Relaxed surfaces of SeTa8S (Cm)

Miller indices refer to the conventional cell with roughly a = 17.1 Å, b = 3.3 Å, c = 14.2 Å, beta = 114.4°. A slab's termination, or an adsorbate's site, needn't be the most stable one. Unless it was free, the lattice is the bulk crystal's, which may come from another functional.

A (001) slab (2 S, 2 Se and 16 Ta atoms), relaxed in r2SCAN with the first 7 atoms held:
20
Lattice="3.3113 0 0 -1.6557 8.5199 0 0 0 26.1653" pbc="T T F"
Ta 1.656 5.979 11.362
Ta 0 0.717 12.035
Ta 0 3.984 12.678
Ta 0 7.257 13.33
Ta 1.656 2.014 13.986
Ta 1.656 5.241 14.624
Ta 0 0.033 15.215
S 0 8.437 7.493
S 1.656 3.229 8.123
Ta 1.656 6.712 8.341
Ta 0 1.401 8.782
Ta 0 4.637 9.422
Ta 0 7.932 10.141
Ta 1.656 2.692 10.768
Ta 0 3.321 15.897
Ta 0 6.597 16.49
Ta 1.656 1.336 17.204
Ta 1.656 4.644 17.656
Se 1.656 7.918 18.071
Se 0 2.843 18.718

A (51-2) slab (10 S, 10 Se and 80 Ta atoms), relaxed in r2SCAN with the first 30 atoms held:
100
Lattice="11.8793 0 0 -3.1104 12.9063 0 0 0 25.3889" pbc="T T F"
Ta 9.802 2.587 10.645
S 7.585 1.398 10.733
Ta 5.125 1.992 10.685
S 2.953 0.608 10.806
Ta 0.555 1.335 10.825
Se 1.433 11.059 12.217
Se 6.116 11.814 12.193
Ta -0.725 9.592 12.349
Ta 3.99 10.226 12.348
Ta 8.662 11.034 12.315
Ta 9.066 7.698 12.524
Ta 1.87 8.292 12.49
Ta 6.556 8.996 12.464
Ta 4.444 7.054 12.614
Ta 7.011 5.737 12.727
Ta -0.213 6.394 12.669
Ta 2.36 5.091 12.79
Ta 0.257 3.179 12.949
Ta 4.926 3.857 12.906
Ta 9.596 4.412 12.857
Ta 7.495 2.456 13.016
S 5.277 1.267 13.104
Ta 2.818 1.861 13.056
S 0.646 0.477 13.177
Ta 10.127 1.204 13.196
Se -0.875 10.928 14.589
Se 3.808 11.683 14.564
Ta 8.847 9.46 14.72
Ta 1.683 10.095 14.719
Ta 6.354 10.902 14.686
Se 6.227 10.835 6.95
Se -1.009 11.955 7.195
Ta 3.971 9.656 7.687
Ta 6.579 8.389 7.835
Ta -0.599 9.278 7.795
Ta 8.693 10.399 7.754
S 9.788 1.874 7.945
Ta 1.795 7.953 7.913
S 5.26 1.002 8.029
Ta 9.144 7.379 8.011
Ta 1.461 11.292 7.996
Ta -0.166 5.986 8.149
Ta 4.399 6.691 8.066
Ta 9.557 4.308 8.222
Ta 2.344 4.617 8.236
Ta 6.994 5.354 8.155
Ta 4.832 3.513 8.266
Ta 2.794 1.476 8.509
Ta 7.392 2.345 8.452
Ta 0.207 2.748 8.453
Se 3.721 11.256 9.698
Ta 6.315 10.394 9.845
Ta -0.873 11.242 9.839
Se 8.399 12.01 9.792
Ta 4.22 8.452 10.141
Ta 8.884 9.153 10.13
Ta 1.631 9.691 10.066
Ta -0.472 7.83 10.198
Ta 2.108 6.515 10.317
Ta 6.78 7.167 10.299
Ta 9.346 5.923 10.416
Ta 0.021 4.54 10.514
Ta 4.678 5.249 10.459
Ta 2.583 3.308 10.603
Ta 7.251 4 10.554
Ta -0.454 8.142 14.827
Ta 4.243 8.856 14.812
Ta 2.138 6.893 14.939
Ta 6.766 7.583 14.875
Ta 9.33 6.207 14.974
Ta 0.037 4.972 15.102
Ta 4.713 5.613 15.09
Ta 2.602 3.701 15.227
Ta 7.294 4.285 15.171
Ta 5.215 2.363 15.302
Ta 9.84 3.022 15.289
S 10.317 0.196 15.547
S 3.037 1.107 15.529
Ta 0.519 1.675 15.496
Ta 7.877 0.978 15.603
Ta 4.109 10.67 16.95
Ta 6.577 9.341 16.98
Ta -0.603 9.719 16.956
Ta 2.006 8.641 17.108
Ta 6.999 6.127 17.23
Ta -0.186 6.774 17.233
Ta 4.455 7.503 17.166
Ta 9.124 7.84 17.17
Ta 2.437 5.432 17.319
Ta 9.58 4.774 17.401
Ta 5.587 0.976 17.512
Ta 5.044 4.102 17.474
Se 1.543 11.275 17.513
Ta 10.101 1.631 17.598
Ta 2.84 2.42 17.592
Ta 7.54 2.915 17.637
Ta 0.258 3.745 17.558
Se 8.865 10.375 17.697
S 7.947 0.346 18.093
S 0.623 1.352 18.16

A (001) slab (4 S, 4 Se and 32 Ta atoms), relaxed in r2SCAN with the first 16 atoms held:
40
Lattice="6.6226 0 0 -1.6557 8.5199 0 0 0 27.7866" pbc="T T F"
Ta 1.656 5.184 11.757
Ta 4.967 5.184 11.757
Ta 1.656 8.477 12.431
Ta 4.967 8.477 12.431
Ta 0 3.251 12.983
Ta 3.311 3.251 12.983
Ta 0 6.508 13.657
Ta 3.311 6.508 13.657
Ta 1.656 1.255 14.299
Ta 4.967 1.255 14.299
Ta 1.656 4.529 14.951
Ta 4.967 4.529 14.951
Ta 1.656 7.805 15.607
Ta 4.967 7.805 15.607
Ta 0 2.513 16.245
Ta 3.311 2.513 16.245
Se 1.653 2.719 8.361
S 4.966 5.718 9.098
S 1.652 5.837 9.157
S -0.032 0.41 9.814
S 3.345 0.436 9.832
Ta -0.036 3.996 9.81
Ta 3.348 3.993 9.812
Ta -0.014 7.167 10.452
Ta 3.322 7.154 10.459
Ta 1.652 1.892 10.998
Ta 4.97 1.92 11.017
Ta -0.003 5.835 16.873
Ta 3.312 5.834 16.891
Ta 1.657 0.573 17.543
Ta 4.967 0.601 17.509
Ta 1.639 3.852 18.137
Ta 4.983 3.823 18.16
Ta 1.651 7.158 18.787
Ta 4.969 7.152 18.789
Ta 0.044 1.851 19.246
Ta 3.277 1.873 19.241
Se 3.311 5.184 19.71
Se 0.001 5.314 19.707
Se 4.961 0.118 20.323

A (100) slab (4 S, 4 Se and 32 Ta atoms), relaxed in r2SCAN with the first 17 atoms held:
40
Lattice="3.3113 0 0 0 14.1283 0 0 0 30.0811" pbc="T T F"
Ta 0 1.842 11.87
S 1.656 10.964 12.226
Ta 1.656 13.577 12.25
Ta 0 9.127 12.958
Ta 1.656 6.772 13.358
Ta 0 4.536 13.776
Ta 1.656 2.245 14.125
Ta 0 14.123 14.542
S 1.656 8.919 14.86
Se 1.656 12.22 15.221
Ta 0 7.233 15.728
Ta 1.656 4.918 16.136
Ta 0 2.599 16.495
Ta 1.656 0.348 16.904
Ta 0 12.169 17.344
Se 1.656 10.176 17.934
Ta 1.656 7.519 18.117
Se 0 1.93 7.541
Ta 1.656 10.442 8.184
Ta 0 8.354 8.491
Ta 1.656 6.131 8.845
Ta 0 3.935 9.204
Ta 1.656 1.509 9.488
Se 0 13.678 10.135
Ta 0 11.028 10.267
Ta 1.656 8.716 10.703
Ta 0 6.442 11.096
Ta 1.656 4.148 11.47
Ta 0 5.256 18.428
Ta 1.656 2.978 18.848
Ta 0 0.67 19.191
Ta 1.656 12.484 19.589
S 0 7.493 20.064
Ta 0 10.08 20.065
Ta 1.656 5.68 20.779
Ta 0 3.16 21.111
Ta 1.656 0.938 21.435
Ta 0 12.824 21.779
Ta 1.656 10.728 22.109
S 0 5.176 22.522

A (51-1) slab (10 S, 10 Se and 80 Ta atoms), relaxed in r2SCAN with the first 40 atoms held:
100
Lattice="11.8793 0 0 -5.4179 12.9932 0 0 0 27.359" pbc="T T F"
Ta 7.011 6.944 11.44
Ta 2.36 6.32 11.619
Ta -2.284 5.665 11.81
Ta 4.926 5.128 11.959
Ta 0.257 4.469 12.125
Se 9.226 0.132 12.161
Ta 7.495 3.77 12.323
Se -0.875 12.387 12.323
Ta 6.354 12.38 12.423
Ta 2.818 3.193 12.471
S 5.277 2.618 12.627
Ta 1.683 11.592 12.603
Ta 10.127 2.572 12.729
Ta -3.032 10.968 12.72
S 0.646 1.854 12.843
Ta 4.248 10.403 12.943
Ta -0.438 9.716 13.096
Ta 6.759 9.138 13.238
Ta 2.137 8.521 13.444
Ta -2.521 7.883 13.619
Ta 4.703 7.248 13.795
Ta 0.053 6.623 13.975
Ta 7.288 5.968 14.165
Ta 2.619 5.431 14.315
Se 6.919 0.435 14.516
Ta 9.829 4.773 14.48
Ta 5.187 4.074 14.678
Se -3.182 12.691 14.678
Ta 0.51 3.497 14.826
Ta 4.047 12.684 14.779
S 2.97 2.921 14.982
Ta -0.625 11.896 14.959
Ta 7.82 2.876 15.084
Ta 6.539 11.272 15.075
S 10.217 2.158 15.198
Ta 1.941 10.707 15.298
Ta -2.745 10.02 15.451
Ta 4.451 9.442 15.593
Ta -0.171 8.825 15.8
Ta 7.051 8.186 15.974
Se -3.301 12.002 7.148
Se 3.89 11.221 7.199
Ta -0.943 11.399 8.024
Ta 1.683 10.095 8.126
Ta 6.349 10.899 8.054
Ta -3.004 9.643 8.34
Ta 4.277 8.966 8.499
Ta -0.528 8.463 8.652
Ta 6.788 7.928 8.85
Ta 2.112 7.316 9.035
Ta -2.504 6.57 9.229
Ta 4.681 6.012 9.348
Ta 7.238 4.951 9.601
Ta 0.048 5.316 9.564
Se 1.357 12.096 9.746
Se 6.089 12.961 9.716
S 7.496 2.529 9.82
Ta 2.551 4.236 9.774
Ta -3.212 12.006 9.948
S 2.967 1.72 10.036
Ta 9.786 3.505 10.127
Ta 4.018 11.32 10.098
Ta 5.09 3.087 10.215
Ta 0.528 2.328 10.425
Ta -0.698 10.597 10.471
Ta 6.573 10.096 10.615
Ta 1.915 9.432 10.764
Ta -2.798 8.768 10.959
Ta 4.461 8.199 11.145
Ta -0.2 7.55 11.285
Ta 2.399 7.577 16.134
Ta -2.262 6.944 16.277
Ta 4.992 6.329 16.429
Ta 0.29 5.718 16.614
Ta 7.531 5.077 16.805
Ta 2.904 4.444 16.95
Ta 1.764 12.885 17.053
Ta -2.921 11.996 17.226
Ta 10.076 3.734 17.257
Ta 4.258 11.607 17.317
S 0.722 3.209 17.373
Se 4.62 0.583 17.502
Ta 5.56 3.173 17.516
S 8.001 2.241 17.615
Ta -0.323 10.927 17.61
Ta 6.824 10.199 17.803
Se 6.535 12.773 17.831
Ta 2.138 9.81 17.853
Ta -2.478 9.128 18.055
Ta 4.724 8.525 18.169
Ta 0.111 7.809 18.377
Ta 7.343 7.23 18.574
Ta 2.718 6.611 18.767
Ta -2.043 6.159 18.913
Ta 5.31 5.555 19.088
Ta 0.53 4.918 19.158
Ta 7.834 4.137 19.324
Ta 3.371 3.87 19.486
S 10.233 3.882 19.902
S 5.676 3.294 20.156

A (51-3) slab (10 S, 10 Se and 80 Ta atoms), relaxed in r2SCAN with the first 28 atoms held:
100
Lattice="11.8793 0 0 -0.8029 13.2515 0 0 0 25.1976" pbc="T T F"
Ta 6.298 9.405 10.688
Se 3.74 10.248 10.709
Ta 10.969 10.205 10.8
Se 8.423 10.995 10.819
S -0.157 12.362 12.069
S 4.474 13.153 12.138
Ta 2.818 0.494 12.197
Ta 9.324 13.074 12.218
Ta 7.495 1.087 12.264
Ta 0.257 1.81 12.327
Ta 4.926 2.485 12.407
Ta 9.596 3.04 12.458
Ta 2.36 3.72 12.513
Ta 7.011 4.367 12.567
Ta -0.213 5.023 12.628
Ta 4.444 5.682 12.692
Ta 9.066 6.332 12.718
Ta 1.87 6.923 12.791
Ta 6.556 7.62 12.892
Ta 11.155 8.227 12.885
Ta 3.99 8.851 12.998
Se 1.433 9.694 13.018
Ta 8.662 9.652 13.109
Se 6.116 10.441 13.129
S 9.414 11.809 14.378
S 2.167 12.599 14.448
Ta 7.017 12.521 14.527
Ta -0.292 13.192 14.507
S 9.727 1.356 7.145
S 5.194 0.718 7.169
Ta 2.762 1.189 7.748
Ta 7.357 1.795 7.737
Ta 0.111 2.206 7.83
Ta 4.825 3.11 7.795
Se 6.195 10.39 7.807
Ta 9.522 3.704 7.881
Ta 2.295 4.121 7.96
Ta 6.999 4.822 7.996
Ta -0.229 5.424 8.118
Ta 4.398 6.166 8.157
Ta 9.115 6.786 8.212
Ta 1.776 7.388 8.225
Ta 6.575 7.841 8.237
Se 10.835 11.347 8.255
Ta 11.229 8.669 8.37
Ta 3.944 9.117 8.354
Ta 8.648 9.811 8.513
Ta 1.433 10.599 8.815
S 2.147 12.893 9.725
Ta 0.503 0.292 9.829
S 7.54 0.4 9.791
Ta 5.082 1.052 9.835
Ta 9.771 1.589 9.911
Ta 2.544 2.369 10.079
Ta 7.23 3.026 10.117
Ta -0.024 3.574 10.184
Ta 4.666 4.313 10.269
Ta 9.328 4.933 10.33
Ta 2.083 5.562 10.341
Ta 6.777 6.194 10.441
Ta 11.386 6.85 10.468
Ta 4.209 7.48 10.526
Ta 8.871 8.156 10.625
Ta 1.606 8.73 10.653
Ta 5.197 0.563 14.526
Ta 9.832 1.274 14.604
Ta 2.597 1.928 14.658
Ta 7.292 2.516 14.705
Ta 0.026 3.205 14.765
Ta 4.72 3.814 14.866
Ta 9.334 4.462 14.863
Ta 2.129 5.085 14.928
Ta 6.791 5.812 15.005
Ta 11.417 6.379 15.083
Ta 4.248 7.032 15.14
Ta 8.825 7.758 15.312
Ta 1.69 8.281 15.388
Se 11.03 9.164 15.428
Ta 6.32 9.167 15.488
Se 3.766 9.954 15.542
Ta 4.792 12.162 16.591
Ta 2.858 0.233 16.746
Ta 9.306 12.767 16.654
Ta 7.563 0.775 16.892
S 7.154 11.399 16.859
Ta 0.248 1.569 16.976
Ta 5.035 1.919 16.957
Ta 9.586 2.63 17.004
Ta 2.432 3.215 17.042
Ta 7.034 3.947 17.057
S -0.177 12.374 17.123
Ta -0.21 4.577 17.196
Ta 4.477 5.244 17.241
Ta 9.116 5.699 17.329
Ta 1.97 6.294 17.387
Ta 6.618 7.13 17.404
Ta 11.269 7.528 17.505
Ta 4.054 8.168 17.512
Se 8.868 8.106 18.313
Se 1.564 8.758 18.258

A (31-2) slab (8 S, 8 Se and 64 Ta atoms), relaxed in r2SCAN with the first 32 atoms held:
80
Lattice="9.862 0 0 -1.523 13.1882 0 0 0 26.0773" pbc="T T F"
Ta 8.157 3.554 10.968
Ta -0.298 8.777 10.983
Ta 6.174 1.454 11.289
Ta 7.577 6.73 11.313
Se -0.827 11.578 11.276
Ta 5.623 4.659 11.658
Ta 7.03 9.878 11.672
S 2.59 13.146 11.695
Ta 3.645 2.64 11.999
Ta 5.032 7.839 11.997
Se 4.505 10.59 12.282
Ta 1.781 0.55 12.394
Ta 3.079 5.832 12.356
Ta 1.141 3.741 12.706
Ta 2.462 9.011 12.68
Ta 9.028 1.678 13.041
Ta 0.503 7.008 13.037
Ta 8.445 4.937 13.402
S 6.913 0.378 13.457
Ta 0.016 10.311 13.465
Ta 6.49 2.946 13.764
Ta 7.897 8.169 13.778
Ta 4.506 0.846 14.084
Ta 5.909 6.121 14.108
Se 7.367 10.97 14.072
Ta 3.955 4.051 14.453
Ta 5.362 9.27 14.467
S 0.922 12.538 14.491
Ta 1.977 2.032 14.795
Ta 3.364 7.231 14.793
Se 2.838 9.982 15.077
Ta 1.411 5.223 15.152
S 0.11 1.884 7.55
Ta 2.304 2.945 7.82
Ta 1.976 6.16 8.108
Se 0.829 12.03 8.157
Ta -0.023 4.298 8.252
Ta 1.524 9.369 8.353
Se 6.047 10.833 8.544
Ta 3.4 11.634 8.506
Ta -0.522 7.411 8.619
Ta 7.824 2.299 8.665
S 5.773 0.833 8.789
Ta 7.33 5.278 8.922
Ta -1.118 10.39 8.963
Ta 5.23 3.344 9.213
Ta 6.814 8.372 9.215
Ta 3.401 1.153 9.572
Ta 4.783 6.477 9.605
Ta 4.204 9.472 9.854
Ta 2.759 4.373 9.998
Ta 0.772 2.256 10.206
Ta 2.192 7.598 10.317
Ta 1.716 11.019 10.56
S 8.554 0.929 10.671
Ta 0.25 5.584 10.653
Ta -1.416 13.057 15.235
Ta 9.345 3.165 15.448
Ta 0.81 8.436 15.601
Ta 7.295 1.174 15.777
Ta 8.746 6.417 15.803
Ta 6.822 4.361 16.12
Ta 8.219 9.721 16.241
S 5.174 0.003 16.428
Ta 4.797 2.496 16.643
Ta 6.323 7.523 16.602
Ta 2.743 0.38 16.752
Ta 4.223 5.535 16.878
Ta 3.635 8.454 17.143
Se 5.707 10.16 17.105
Ta 2.234 3.4 17.187
S -0.691 12.028 17.465
Ta 6.788 12.654 17.508
Ta 0.249 1.464 17.58
Ta 1.678 6.512 17.582
Ta -0.282 4.64 17.844
Ta 7.718 2.613 18.025
Ta -0.811 7.792 18.099
Ta 7.158 5.714 18.353
Se 1.472 8.976 18.488

A (31-1) slab (8 S, 8 Se and 64 Ta atoms), relaxed in r2SCAN with the first 30 atoms held:
80
Lattice="9.862 0 0 -3.1908 12.8867 0 0 0 26.176" pbc="T T F"
Ta 0.833 2.873 11.084
Ta 7.577 7.442 11.163
Se 4.505 11.421 11.271
Ta 8.157 4.268 11.515
Ta 5.032 8.674 11.59
S 8.58 1.694 11.773
Ta 5.623 5.496 11.948
Ta 2.462 9.965 12.003
Ta 6.174 2.287 12.284
Ta 3.079 6.792 12.376
Ta 0.016 11.406 12.487
Ta 3.645 3.599 12.72
Ta 0.503 8.088 12.785
Se -2.495 12.18 12.936
S 4.113 0.915 13.005
Ta 1.141 4.827 13.171
Ta -1.965 9.382 13.257
Ta 1.781 1.644 13.558
Ta -1.417 6.145 13.591
Ta 5.362 10.606 13.691
Ta 9.028 2.886 13.945
Ta 5.909 7.455 14.023
Se 2.838 11.433 14.132
Ta 6.49 4.28 14.376
Ta 3.364 8.686 14.451
S 6.913 1.707 14.633
Ta 3.955 5.508 14.809
Ta 0.795 9.978 14.864
Ta 4.506 2.299 15.144
Ta 1.411 6.804 15.237
Ta 4.471 4.81 7.607
Ta 1.504 9.303 7.823
Ta 4.982 2.173 7.951
Se 6.229 10.974 7.996
Ta 2.029 6.116 8.08
Ta -1.041 10.366 8.129
Ta -0.492 7.452 8.35
Ta 2.432 3.012 8.385
S 0.134 1.967 8.484
Ta -0.048 4.432 8.684
Ta 6.827 8.514 8.739
Ta 7.287 5.495 9.083
Ta 4.185 9.813 9.195
Ta 7.799 2.486 9.478
Ta 4.741 6.787 9.513
Ta 1.65 11.224 9.65
Ta 5.292 3.696 9.95
S 5.804 0.979 9.995
Ta 2.186 8.051 10.024
Se -0.843 12.207 10.021
Ta 2.766 4.836 10.365
Ta -0.293 9.341 10.438
Ta 3.445 1.633 10.662
Ta 0.248 6.163 10.771
Ta 7.017 10.611 10.781
Ta -1.705 11.462 15.315
Ta 1.999 3.605 15.536
Ta -1.137 8.109 15.623
S 2.587 0.749 15.8
Se 5.545 12.187 15.877
Ta -0.517 4.81 15.956
Ta 6.283 9.388 16.088
Ta 0.202 1.564 16.351
Ta 6.817 6.15 16.45
Ta 3.662 10.419 16.496
Ta 7.364 3.041 16.687
Ta 4.228 7.433 16.93
Ta 4.734 4.457 17.234
Ta 1.684 8.565 17.308
Ta 2.197 5.432 17.609
Ta -0.768 10.047 17.59
S 5.313 2.093 17.737
Ta 2.85 2.311 17.748
Se 1.532 11.182 17.722
Ta -0.237 6.711 17.855
Ta 6.887 11.5 17.979
Ta 0.271 3.485 18.162
Ta 7.245 8.181 18.291
Se 5.07 9.585 18.613
S 0.98 0.886 18.709

A (51-1) slab (10 S, 10 Se and 80 Ta atoms), relaxed in r2SCAN with the first 39 atoms held:
100
Lattice="11.8793 0 0 -5.4179 12.9932 0 0 0 27.1428" pbc="T T F"
Ta 7.011 6.944 11.44
Ta 2.36 6.32 11.619
Ta -2.284 5.665 11.81
Ta 4.926 5.128 11.959
Ta 0.257 4.469 12.125
Se 9.226 0.132 12.161
Ta 7.495 3.77 12.323
Se -0.875 12.387 12.323
Ta 6.354 12.38 12.423
Ta 2.818 3.193 12.471
S 5.277 2.618 12.627
Ta 1.683 11.592 12.603
Ta 10.127 2.572 12.729
Ta -3.032 10.968 12.72
S 0.646 1.854 12.843
Ta 4.248 10.403 12.943
Ta -0.438 9.716 13.096
Ta 6.759 9.138 13.238
Ta 2.137 8.521 13.444
Ta -2.521 7.883 13.619
Ta 4.703 7.248 13.795
Ta 0.053 6.623 13.975
Ta 7.288 5.968 14.165
Ta 2.619 5.431 14.315
Se 6.919 0.435 14.516
Ta 9.829 4.773 14.48
Ta 5.187 4.074 14.678
Se -3.182 12.691 14.678
Ta 0.51 3.497 14.826
Ta 4.047 12.684 14.779
S 2.97 2.921 14.982
Ta -0.625 11.896 14.959
Ta 7.82 2.876 15.084
Ta 6.539 11.272 15.075
S 10.217 2.158 15.198
Ta 1.941 10.707 15.298
Ta -2.745 10.02 15.451
Ta 4.451 9.442 15.593
Ta -0.171 8.825 15.8
Se 3.869 11.161 7.187
Se -3.396 12.232 7.171
S 5.113 1.317 8.024
Ta 1.643 10.125 8.132
Ta 6.321 10.89 8.079
Ta -0.891 11.803 8.111
Ta 2.816 1.521 8.325
Ta -2.959 9.791 8.309
Ta 4.252 8.921 8.494
Ta -0.538 8.527 8.66
Ta 6.806 7.947 8.85
Ta 2.082 7.293 9.02
Ta -2.486 6.644 9.238
Ta 4.69 5.968 9.342
Ta 0.035 5.308 9.536
Ta 7.232 4.944 9.619
Se 5.997 12.96 9.699
Ta 2.56 4.128 9.77
Se 1.431 12.077 9.823
S 7.559 2.532 9.946
Ta -3.278 12.182 9.914
Ta 5.078 2.911 10.047
Ta 9.807 3.524 10.134
Ta 4.015 11.285 10.149
Ta 0.564 2.283 10.393
Ta -0.699 10.647 10.462
Ta 6.553 10.098 10.623
S 2.922 1.502 10.663
Ta 1.905 9.413 10.759
Ta -2.795 8.825 10.926
Ta 4.455 8.176 11.141
Ta -0.204 7.566 11.274
Ta 7.024 8.143 15.916
Ta 2.386 7.571 16.114
Ta -2.275 6.958 16.258
Ta 4.94 6.262 16.421
Ta 0.262 5.732 16.593
Ta 7.509 5.117 16.739
Ta 2.862 4.45 17.043
Ta 1.754 12.876 17.053
Ta -2.922 11.994 17.24
Ta 10.022 3.719 17.264
Ta 4.272 11.62 17.314
S 0.687 3.21 17.383
Ta 5.604 3.189 17.35
Se 4.62 0.6 17.565
S 8.004 2.171 17.639
Ta -0.337 10.929 17.605
Ta 6.798 10.162 17.77
Ta 2.162 9.819 17.856
Se 6.551 12.743 17.882
Ta -2.517 9.151 18.03
Ta 4.704 8.427 18.164
Ta 0.073 7.836 18.395
Ta 7.238 7.166 18.565
Ta 2.632 6.695 18.676
Ta 5.1 5.31 18.937
Ta -2.101 6.171 18.899
Ta 0.407 4.995 19.108
Ta 7.731 4.228 19.183
S 10.136 3.882 19.887

A (31-2) slab (8 S, 8 Se and 64 Ta atoms), relaxed in r2SCAN with the first 31 atoms held:
80
Lattice="9.862 0 0 -1.523 13.1882 0 0 0 26.3675" pbc="T T F"
S 0.386 1.595 11.308
Ta 1.918 6.153 11.253
Ta 3.351 11.528 11.316
Ta -0.037 4.163 11.615
Ta 1.37 9.386 11.63
Ta 7.842 2.062 11.936
Se 0.84 12.186 11.923
Ta -0.617 7.338 11.96
S 5.781 0.566 12.342
Ta 7.29 5.267 12.304
Ta -1.164 10.487 12.318
Ta 5.312 3.248 12.646
Ta 6.7 8.447 12.644
Se 6.173 11.198 12.928
Ta 3.449 1.158 13.041
Ta 4.746 6.44 13.003
Ta 4.13 9.619 13.327
Ta 2.808 4.349 13.353
Ta 0.833 2.287 13.687
Ta 2.171 7.616 13.683
Ta 0.251 5.545 14.049
S 8.58 0.986 14.103
Ta 1.683 10.92 14.112
Ta 8.157 3.554 14.41
Ta -0.298 8.777 14.425
Ta 6.174 1.454 14.731
Se -0.827 11.578 14.718
Ta 7.577 6.73 14.755
Ta 5.623 4.659 15.099
Ta 7.03 9.878 15.114
S 2.59 13.146 15.137
Ta 6.594 2.767 7.744
Ta 6.063 5.548 7.993
S 1.765 2.52 8.154
Se 7.228 10.815 8.21
Ta 4.071 3.534 8.274
Ta 5.491 8.754 8.334
Ta 3.602 6.745 8.567
Ta 1.603 4.901 8.856
Ta 3.101 9.973 8.906
Ta 4.992 12.063 8.903
Se 2.439 12.65 8.912
Ta 9.424 2.851 9.245
Ta 1.114 7.983 9.239
S 7.498 1.145 9.544
Ta 8.977 5.892 9.505
Ta 0.518 10.922 9.645
Ta 8.41 9.025 9.865
Ta 6.933 3.901 9.966
Ta 5.087 1.634 10.157
Ta 6.417 7.03 10.236
Ta 4.407 4.947 10.601
Ta 5.887 10.22 10.581
Ta 2.48 2.859 10.836
Ta 3.863 8.211 10.914
Ta 3.622 2.642 15.419
Ta 5.029 7.838 15.43
Ta 1.738 0.573 15.787
Ta 3.076 5.792 15.752
Se 4.496 10.608 15.756
Ta 1.092 3.795 16.03
Ta 2.497 9.028 16.242
Ta 8.974 1.872 16.439
Ta 0.544 6.971 16.391
Ta 8.425 4.931 16.848
Ta -0.027 10.123 16.893
S 6.91 0.66 17.202
Ta 6.389 3.105 17.246
Ta 7.935 8.021 17.188
Ta 4.474 1.023 17.378
Ta 5.837 6.119 17.5
Se 7.38 10.619 17.742
Ta 3.824 3.991 17.801
Ta 5.314 9.038 17.802
Ta 1.652 2.086 17.977
S 0.958 12.924 18.077
Ta 3.316 7.081 18.176
Ta 1.33 5.212 18.29
Ta 0.889 8.297 18.629
Se 3.118 9.56 19.092
